Crystal record: LaOsSbO6 (P312)

This crystal was built from LaRuSbO6 (P312; itself a constructed crystal) by replacing Ru by Os.

The geometry is from PBEsol (VASP, 520 eV cutoff) under symmetry constraints. Values from the hybrid PBE0 (VASP) and the machine-learned potential CHGNet 0.3.0 follow a separate relaxation.

Computing times, on virtual CPUs of a shared Intel Xeon server
Method | k-points | One run
PBEsol (VASP) | 8×8×7 | 3.3 min on 2 CPUs
r2SCAN (VASP) | 8×8×7 | 89 s on 16 CPUs
PBE0 (VASP) | 3×3×3 | 8.7 min on 16 CPUs
CHGNet 0.3.0 | n/a | under 1 s on 1 CPU
One run is the wall time to compute the 9-atom cell from scratch, at fixed geometry with those k-points, plus any analysis of its bands, orbitals and charges, which differs between methods. Semilocal runs correct the energies, forces and stresses of PBE0 (VASP) for a coarse k-mesh, and a single run's time leaves them out.

The PBE0 k-mesh misses a band edge, which was reached by a step of 0.09 eV along the PBEsol bands. Spin-orbit coupling is left out of the properties listed below, though the crystal holds Os and Sb. PBE0 is a global hybrid on PBE. PBE0 typically makes a semiconductor's gap 0.5 eV too wide. Bulk LaOsSbO6 was computed with parallel spins. At its relaxed geometry under PBEsol, one antiparallel start ends about 125 meV per magnetic atom higher, and no other order was tried.

The crystal is trigonal (P312). Its primitive cell in extended XYZ format, in Å:
9
Lattice="5.3507 0 0 -2.6754 4.6339 0 0 0 5.0677" pbc="T T T"
O -0.935 1.696 1.46
O 1.674 2.976 1.46
O -0.739 4.596 1.46
O 0.739 4.596 3.607
O 0.935 1.696 3.607
O -1.674 2.976 3.607
Os 0 3.089 2.534
Sb 2.675 1.545 2.534
La 0 0 0

Property | Method and value
Band gap (eV) | PBEsol gives 0.30, PBE0 gives 1.09
Formation energy (eV/atom) | PBEsol gives −1.921
Spin moment per atom (μB) | PBEsol gives 0.22, PBE0 gives 0.22
Volume per atom (Å³) | PBEsol gives 13.96, PBE0 gives 13.97, CHGNet 0.3.0 gives 14.24

In PBEsol the valence edge is mainly Os d and O p; the conduction edge is mainly Os d. The hybrid HSE06 in the program VASP has no result, as it failed a test of convergence.

At 0 K, PBEsol finds no imaginary vibration at the zone centre, though r2SCAN in the program VASP finds almost no stiffness against one strain.